Relaxed surfaces of FeAsTe (Pbca)

Miller indices refer to the conventional cell with roughly a = 6.1 Å, b = 6.2 Å, c = 11.4 Å. A slab's termination, or an adsorbate's site, needn't be the most stable one. Unless it was free, the lattice is the bulk crystal's, which may come from another functional.

A (001) slab (8 As, 8 Fe and 8 Te atoms), relaxed in r2SCAN:
24
Lattice="6.1156 0 0 0 6.1433 0 0 0 23.9775" pbc="T T F"
Te 5.351 3.014 7.131
Te 3.822 6.086 7.131
Fe 6.113 0.784 8.008
Fe 3.06 3.856 8.008
As 2.163 1.723 8.316
As 0.894 4.794 8.316
As 5.167 1.372 9.94
As 4.006 4.444 9.94
Fe 3.085 2.338 10.379
Fe 6.088 5.409 10.379
Te 0.743 3.056 11.161
Te 2.315 6.128 11.161
Te 3.801 3.056 12.816
Te 5.372 6.128 12.816
Fe 0.027 2.338 13.599
Fe 3.031 5.409 13.599
As 2.109 1.372 14.038
As 0.948 4.444 14.038
As 5.221 1.723 15.661
As 3.952 4.794 15.661
Fe 3.055 0.784 15.97
Fe 0.002 3.856 15.97
Te 2.294 3.014 16.847
Te 0.764 6.086 16.847
